Relaxed structures: Pm-3m CsAu(100) on P-31m BaSb2O6(11-20)

6 cells of CsAu(100) on 2 of BaSb2O6(11-20), with [011] along [0001]; the film is strained by +3.1% and −3.3% in the plane and +0.7% along its normal. The learned potential PET-MAD placed the film on the substrate, for up to three pairs of terminations. DFT then relaxed up to 6 Å on each side of the interface, with the rest of the substrate held and the rest of the film rigid, and the same atoms of each slab alone.

The interface (36 Au, 14 Ba, 36 Cs, 84 O and 28 Sb atoms), relaxed in r2SCAN+rVV10:
198
Lattice="5.7583 0 0 0 18.4062 0 0 0 57.6" pbc="T T F"
O 3.975 1.765 7.006
O 3.968 7.436 7.002
O 3.975 10.968 7.006
O 3.968 16.639 7.002
O 4.524 4.601 7.822
O 4.524 13.804 7.822
Ba 5.619 9.2 8.031
Ba 5.619 18.403 8.031
Sb 3.295 3.063 8.131
Sb 3.294 6.137 8.131
Sb 3.295 12.266 8.131
Sb 3.294 15.34 8.131
O 2.006 4.6 8.203
O 2.006 13.803 8.203
O 1.864 1.932 9.069
O 1.864 7.271 9.069
O 1.864 11.135 9.069
O 1.864 16.474 9.069
O 4.148 2.797 9.879
O 4.148 6.406 9.876
O 4.148 12 9.879
O 4.148 15.609 9.876
O 3.994 0 10.124
O 3.994 9.203 10.124
Ba 0.183 4.601 10.55
Ba 0.183 13.804 10.55
Sb 2.878 1.539 10.761
Sb 2.878 7.663 10.759
Sb 2.878 10.742 10.761
Sb 2.878 16.866 10.759
O 1.72 -0.001 11.298
O 1.72 9.203 11.298
O 1.754 2.828 11.784
O 1.754 6.376 11.783
O 1.754 12.031 11.784
O 1.754 15.579 11.783
O 4 1.768 12.404
O 4 7.435 12.404
O 4 10.972 12.404
O 4 16.638 12.404
O 4 4.602 12.81
O 4 13.805 12.81
Ba 0 0 13.425
Sb 2.879 3.068 13.425
Sb 2.879 6.135 13.425
Ba 0 9.203 13.425
Sb 2.879 12.271 13.425
Sb 2.879 15.338 13.425
O 1.758 4.602 14.039
O 1.758 13.805 14.039
O 1.758 1.768 14.446
O 1.758 7.435 14.446
O 1.758 10.972 14.446
O 1.758 16.638 14.446
O 4 2.833 15.06
O 4 6.37 15.06
O 4 12.036 15.06
O 4 15.573 15.06
O 4 0 15.467
O 4 9.203 15.467
Sb 2.879 1.534 16.081
Ba 0 4.602 16.081
Sb 2.879 7.669 16.081
Sb 2.879 10.737 16.081
Ba 0 13.805 16.081
Sb 2.879 16.872 16.081
O 1.758 0 16.696
O 1.758 9.203 16.696
O 1.758 2.833 17.102
O 1.758 6.37 17.102
O 1.758 12.036 17.102
O 1.758 15.573 17.102
O 4 1.768 17.717
O 4 7.435 17.717
O 4 10.972 17.717
O 4 16.638 17.717
O 4 4.602 18.123
O 4 13.805 18.123
Ba 0 0 18.738
Sb 2.879 3.068 18.738
Sb 2.879 6.135 18.738
Ba 0 9.203 18.738
Sb 2.879 12.271 18.738
Sb 2.879 15.338 18.738
O 1.758 4.602 19.353
O 1.758 13.805 19.353
O 1.732 16.619 19.746
O 1.739 1.807 19.772
O 1.75 7.359 19.816
O 1.734 11.009 19.78
O 3.98 2.86 20.386
O 4.033 6.353 20.367
O 3.995 12.03 20.356
O 3.971 15.559 20.398
O 3.967 9.188 20.707
O 3.979 18.389 20.785
Sb 2.883 1.526 21.368
Ba 0.048 4.668 21.411
Sb 2.924 7.629 21.425
Sb 2.888 10.722 21.385
Sb 2.81 16.828 21.399
Ba 0.01 13.709 21.462
O 1.693 0.023 21.865
O 1.75 9.153 21.913
O 1.907 6.304 22.544
O 1.607 15.685 22.52
O 1.662 2.687 22.559
O 1.71 11.814 22.582
O 4.106 10.975 22.92
O 4.031 1.807 22.954
O 4.018 7.611 23.062
O 3.576 13.842 23.072
O 3.825 16.801 23.052
O 4.052 4.549 23.445
Ba 5.742 18.38 23.637
Ba 0.321 9.522 23.89
Sb 2.904 3.109 24.026
Sb 3.015 12.203 24.137
Sb 2.775 15.353 24.199
Sb 2.995 6.245 24.259
O 1.916 4.59 24.887
O 1.818 13.657 24.953
O 1.644 7.333 25.248
O 2.216 10.841 25.238
Au 5.333 12.777 25.207
Au 5.183 15.668 25.192
O 1.427 16.458 25.19
Au 5.366 6.575 25.308
O 2.967 1.988 25.532
Cs 3.874 9.286 27.023
Cs 4.896 3.218 27.357
Cs 2.141 18.276 27.353
Cs 1.796 12.343 27.719
Cs 1.888 5.977 27.85
Cs 4.609 15.024 28.197
Au 4.881 18.385 29.625
Au 1.885 2.823 29.712
Au 1.641 9.193 29.727
Au 4.737 6.04 29.831
Au 4.697 11.921 29.807
Au 1.763 15.351 29.964
Cs 4.697 2.954 31.898
Cs 1.818 6.022 31.898
Cs 4.697 9.089 31.898
Cs 1.818 12.157 31.898
Cs 4.697 15.225 31.898
Cs 1.818 18.293 31.898
Au 1.818 2.954 34.018
Au 4.697 6.022 34.018
Au 1.818 9.089 34.018
Au 4.697 12.157 34.018
Au 1.818 15.225 34.018
Au 4.697 18.293 34.018
Cs 4.697 2.954 36.137
Cs 1.818 6.022 36.137
Cs 4.697 9.089 36.137
Cs 1.818 12.157 36.137
Cs 4.697 15.225 36.137
Cs 1.818 18.293 36.137
Au 1.818 2.954 38.257
Au 4.697 6.022 38.257
Au 1.818 9.089 38.257
Au 4.697 12.157 38.257
Au 1.818 15.225 38.257
Au 4.697 18.293 38.257
Cs 4.697 2.954 40.377
Cs 1.818 6.022 40.377
Cs 4.697 9.089 40.377
Cs 1.818 12.157 40.377
Cs 4.697 15.225 40.377
Cs 1.818 18.293 40.377
Au 1.818 2.954 42.497
Au 4.697 6.022 42.497
Au 1.818 9.089 42.497
Au 4.697 12.157 42.497
Au 1.818 15.225 42.497
Au 4.697 18.293 42.497
Cs 4.697 2.954 44.617
Cs 1.818 6.022 44.617
Cs 4.697 9.089 44.617
Cs 1.818 12.157 44.617
Cs 4.697 15.225 44.617
Cs 1.818 18.293 44.617
Au 1.817 2.953 46.618
Au 1.817 9.088 46.618
Au 1.817 15.224 46.618
Au 4.696 6.017 46.769
Au 4.696 12.152 46.769
Au 4.696 18.287 46.769
Cs 4.694 2.948 48.757
Cs 4.694 9.083 48.757
Cs 4.694 15.219 48.757
Cs 1.816 6.023 48.882
Cs 1.816 12.158 48.882
Cs 1.816 18.294 48.882
Au 1.81 2.96 50.545
Au 1.81 9.095 50.545
Au 1.81 15.23 50.545

The strained slab of Pm-3m CsAu(100) alone (36 Au and 36 Cs atoms), relaxed in r2SCAN+rVV10:
72
Lattice="5.7583 0 0 0 18.4062 0 0 0 38.4" pbc="T T F"
Au 4.751 6.018 6.917
Au 4.747 12.159 6.912
Au 4.745 18.295 6.91
Cs 4.748 9.082 8.548
Cs 4.754 2.95 8.565
Cs 4.75 15.224 8.557
Cs 1.875 6.001 8.731
Cs 1.877 12.137 8.726
Cs 1.87 18.256 8.72
Au 1.87 2.927 10.697
Au 1.869 9.074 10.692
Au 1.87 15.202 10.696
Au 4.747 6.022 10.844
Au 4.757 12.155 10.841
Au 4.75 18.291 10.84
Cs 4.753 2.949 12.843
Cs 1.873 6.017 12.843
Cs 4.753 9.084 12.843
Cs 1.873 12.152 12.843
Cs 4.753 15.22 12.843
Cs 1.873 18.288 12.843
Au 1.873 2.949 14.963
Au 4.753 6.017 14.963
Au 1.873 9.084 14.963
Au 4.753 12.152 14.963
Au 1.873 15.22 14.963
Au 4.753 18.288 14.963
Cs 4.753 2.949 17.083
Cs 1.873 6.017 17.083
Cs 4.753 9.084 17.083
Cs 1.873 12.152 17.083
Cs 4.753 15.22 17.083
Cs 1.873 18.288 17.083
Au 1.873 2.949 19.203
Au 4.753 6.017 19.203
Au 1.873 9.084 19.203
Au 4.753 12.152 19.203
Au 1.873 15.22 19.203
Au 4.753 18.288 19.203
Cs 4.753 2.949 21.323
Cs 1.873 6.017 21.323
Cs 4.753 9.084 21.323
Cs 1.873 12.152 21.323
Cs 4.753 15.22 21.323
Cs 1.873 18.288 21.323
Au 1.873 2.949 23.443
Au 4.753 6.017 23.443
Au 1.873 9.084 23.443
Au 4.753 12.152 23.443
Au 1.873 15.22 23.443
Au 4.753 18.288 23.443
Cs 4.753 2.949 25.563
Cs 1.873 6.017 25.563
Cs 4.753 9.084 25.563
Cs 1.873 12.152 25.563
Cs 4.753 15.22 25.563
Cs 1.873 18.288 25.563
Au 1.872 2.948 27.564
Au 1.872 9.083 27.564
Au 1.872 15.219 27.564
Au 4.752 6.011 27.715
Au 4.752 12.147 27.715
Au 4.752 18.282 27.715
Cs 4.75 2.943 29.703
Cs 4.75 9.078 29.703
Cs 4.75 15.213 29.703
Cs 1.872 6.018 29.828
Cs 1.872 12.153 29.828
Cs 1.872 18.288 29.828
Au 1.866 2.955 31.49
Au 1.866 9.09 31.49
Au 1.866 15.225 31.49

The interface (36 Au, 14 Ba, 36 Cs, 84 O and 28 Sb atoms), relaxed in r2SCAN+rVV10:
198
Lattice="5.7583 0 0 0 18.4062 0 0 0 60.48" pbc="T T F"
O 3.975 1.765 7.5
O 3.968 7.436 7.497
O 3.975 10.968 7.5
O 3.968 16.639 7.497
O 4.524 4.601 8.317
O 4.524 13.804 8.317
Ba 5.619 9.2 8.525
Ba 5.619 18.403 8.525
Sb 3.295 3.063 8.626
Sb 3.294 6.137 8.626
Sb 3.295 12.266 8.626
Sb 3.294 15.34 8.626
O 2.006 4.6 8.698
O 2.006 13.803 8.698
O 1.864 1.932 9.564
O 1.864 7.271 9.563
O 1.864 11.135 9.564
O 1.864 16.474 9.563
O 4.148 2.797 10.373
O 4.148 6.406 10.37
O 4.148 12 10.373
O 4.148 15.609 10.37
O 3.994 0 10.619
O 3.994 9.203 10.619
Ba 0.183 4.601 11.045
Ba 0.183 13.804 11.045
Sb 2.878 1.539 11.255
Sb 2.878 7.663 11.254
Sb 2.878 10.742 11.255
Sb 2.878 16.866 11.254
O 1.72 -0.001 11.792
O 1.72 9.203 11.792
O 1.754 2.828 12.278
O 1.754 6.376 12.278
O 1.754 12.031 12.278
O 1.754 15.579 12.278
O 4 1.768 12.898
O 4 7.435 12.898
O 4 10.972 12.898
O 4 16.638 12.898
O 4 4.602 13.305
O 4 13.805 13.305
Ba 0 0 13.919
Sb 2.879 3.068 13.919
Sb 2.879 6.135 13.919
Ba 0 9.203 13.919
Sb 2.879 12.271 13.919
Sb 2.879 15.338 13.919
O 1.758 4.602 14.534
O 1.758 13.805 14.534
O 1.758 1.768 14.94
O 1.758 7.435 14.94
O 1.758 10.972 14.94
O 1.758 16.638 14.94
O 4 2.833 15.555
O 4 6.37 15.555
O 4 12.036 15.555
O 4 15.573 15.555
O 4 0 15.961
O 4 9.203 15.961
Sb 2.879 1.534 16.576
Ba 0 4.602 16.576
Sb 2.879 7.669 16.576
Sb 2.879 10.737 16.576
Ba 0 13.805 16.576
Sb 2.879 16.872 16.576
O 1.758 0 17.191
O 1.758 9.203 17.191
O 1.758 2.833 17.597
O 1.758 6.37 17.597
O 1.758 12.036 17.597
O 1.758 15.573 17.597
O 4 1.768 18.212
O 4 7.435 18.212
O 4 10.972 18.212
O 4 16.638 18.212
O 4 4.602 18.618
O 4 13.805 18.618
Ba 0 0 19.233
Sb 2.879 3.068 19.233
Sb 2.879 6.135 19.233
Ba 0 9.203 19.233
Sb 2.879 12.271 19.233
Sb 2.879 15.338 19.233
O 1.758 4.602 19.848
O 1.758 13.805 19.848
O 1.845 1.688 20.231
O 1.839 7.511 20.224
O 1.838 10.896 20.224
O 1.844 16.718 20.231
O 4.022 2.842 20.871
O 4.012 6.357 20.881
O 4.012 12.049 20.881
O 4.021 15.563 20.871
O 4.112 0 21.406
O 4.116 9.203 21.44
Sb 2.932 1.533 21.894
Sb 2.912 7.663 21.891
Sb 2.912 10.742 21.891
Sb 2.932 16.873 21.894
Ba 5.586 4.595 22.119
Ba 5.587 13.81 22.118
O 1.793 9.203 22.491
O 1.828 -0.001 22.558
O 1.668 2.812 22.759
O 1.632 6.419 22.781
O 1.631 11.986 22.782
O 1.667 15.594 22.76
O 3.943 1.938 23.589
O 3.902 7.292 23.597
O 3.902 11.113 23.597
O 3.944 16.466 23.589
Ba 0.023 9.203 24.372
Sb 2.517 3.079 24.504
O 3.783 4.633 24.454
Sb 2.469 6.168 24.545
Sb 2.47 12.235 24.546
O 3.784 13.771 24.453
Sb 2.518 15.325 24.504
Ba 0.14 18.403 24.631
O 1.268 4.605 24.861
O 1.269 13.799 24.862
O 1.77 1.809 25.632
O 1.72 7.488 25.614
O 1.721 10.916 25.616
O 1.771 16.594 25.634
Cs 0.787 3.339 28.082
Cs 1.493 9.193 28.148
Cs 0.795 15.036 28.076
Au 0.85 18.391 29.701
Au 3.71 3.116 30.079
Au 0.93 6.232 30.122
Au 4.215 9.185 30.135
Au 0.919 12.141 30.127
Au 3.716 15.232 30.076
Cs 3.778 18.38 31.817
Cs 3.833 6.116 32.024
Cs 3.827 12.245 32.03
Cs 0.903 3.018 32.12
Cs 0.905 15.347 32.118
Cs 1.087 9.181 32.211
Au 3.838 3.046 34.175
Au 0.959 6.113 34.175
Au 3.838 9.181 34.175
Au 0.959 12.249 34.175
Au 3.838 15.316 34.175
Au 0.959 18.384 34.175
Cs 0.959 3.046 36.295
Cs 3.838 6.113 36.295
Cs 0.959 9.181 36.295
Cs 3.838 12.249 36.295
Cs 0.959 15.316 36.295
Cs 3.838 18.384 36.295
Au 3.838 3.046 38.415
Au 0.959 6.113 38.415
Au 3.838 9.181 38.415
Au 0.959 12.249 38.415
Au 3.838 15.316 38.415
Au 0.959 18.384 38.415
Cs 0.959 3.046 40.535
Cs 3.838 6.113 40.535
Cs 0.959 9.181 40.535
Cs 3.838 12.249 40.535
Cs 0.959 15.316 40.535
Cs 3.838 18.384 40.535
Au 3.838 3.046 42.655
Au 0.959 6.113 42.655
Au 3.838 9.181 42.655
Au 0.959 12.249 42.655
Au 3.838 15.316 42.655
Au 0.959 18.384 42.655
Cs 0.959 3.046 44.775
Cs 3.838 6.113 44.775
Cs 0.959 9.181 44.775
Cs 3.838 12.249 44.775
Cs 0.959 15.316 44.775
Cs 3.838 18.384 44.775
Au 3.838 3.046 46.895
Au 0.959 6.113 46.895
Au 3.838 9.181 46.895
Au 0.959 12.249 46.895
Au 3.838 15.316 46.895
Au 0.959 18.384 46.895
Cs 3.841 6.114 48.876
Cs 3.841 12.249 48.876
Cs 3.841 18.385 48.876
Cs 0.959 3.045 49.077
Cs 0.959 9.18 49.077
Cs 0.959 15.316 49.077
Au 0.961 6.115 50.947
Au 0.961 12.251 50.947
Au 0.961 18.386 50.947
Au 3.831 3.041 51.109
Au 3.831 9.176 51.109
Au 3.831 15.312 51.109
Cs 3.846 6.1 52.89
Cs 3.846 12.235 52.89
Cs 3.846 18.371 52.89

The strained slab of Pm-3m CsAu(100) alone (36 Au and 36 Cs atoms), relaxed in r2SCAN+rVV10:
72
Lattice="5.7583 0 0 0 18.4062 0 0 0 38.4" pbc="T T F"
Cs 0.98 3.026 6.896
Cs 0.98 9.161 6.896
Cs 0.98 15.296 6.896
Au 0.973 6.096 8.58
Au 0.973 12.232 8.58
Au 0.973 18.367 8.58
Au 3.858 3.047 8.752
Au 3.858 9.183 8.752
Au 3.858 15.318 8.752
Cs 3.854 6.111 10.634
Cs 3.854 12.247 10.634
Cs 3.854 18.382 10.634
Cs 0.977 3.042 10.861
Cs 0.977 9.178 10.861
Cs 0.977 15.313 10.861
Au 3.855 3.043 12.841
Au 0.976 6.111 12.841
Au 3.855 9.179 12.841
Au 0.976 12.246 12.841
Au 3.855 15.314 12.841
Au 0.976 18.382 12.841
Cs 0.976 3.043 14.961
Cs 3.855 6.111 14.961
Cs 0.976 9.179 14.961
Cs 3.855 12.246 14.961
Cs 0.976 15.314 14.961
Cs 3.855 18.382 14.961
Au 3.855 3.043 17.081
Au 0.976 6.111 17.081
Au 3.855 9.179 17.081
Au 0.976 12.246 17.081
Au 3.855 15.314 17.081
Au 0.976 18.382 17.081
Cs 0.976 3.043 19.201
Cs 3.855 6.111 19.201
Cs 0.976 9.179 19.201
Cs 3.855 12.246 19.201
Cs 0.976 15.314 19.201
Cs 3.855 18.382 19.201
Au 3.855 3.043 21.321
Au 0.976 6.111 21.321
Au 3.855 9.179 21.321
Au 0.976 12.246 21.321
Au 3.855 15.314 21.321
Au 0.976 18.382 21.321
Cs 0.976 3.043 23.441
Cs 3.855 6.111 23.441
Cs 0.976 9.179 23.441
Cs 3.855 12.246 23.441
Cs 0.976 15.314 23.441
Cs 3.855 18.382 23.441
Au 3.855 3.043 25.561
Au 0.976 6.111 25.561
Au 3.855 9.179 25.561
Au 0.976 12.246 25.561
Au 3.855 15.314 25.561
Au 0.976 18.382 25.561
Cs 3.858 6.112 27.541
Cs 3.858 12.247 27.541
Cs 3.858 18.382 27.541
Cs 0.976 3.043 27.743
Cs 0.976 9.178 27.743
Cs 0.976 15.313 27.743
Au 0.978 6.113 29.613
Au 0.978 12.248 29.613
Au 0.978 18.384 29.613
Au 3.848 3.039 29.775
Au 3.848 9.174 29.775
Au 3.848 15.31 29.775
Cs 3.863 6.098 31.556
Cs 3.863 12.233 31.556
Cs 3.863 18.369 31.556
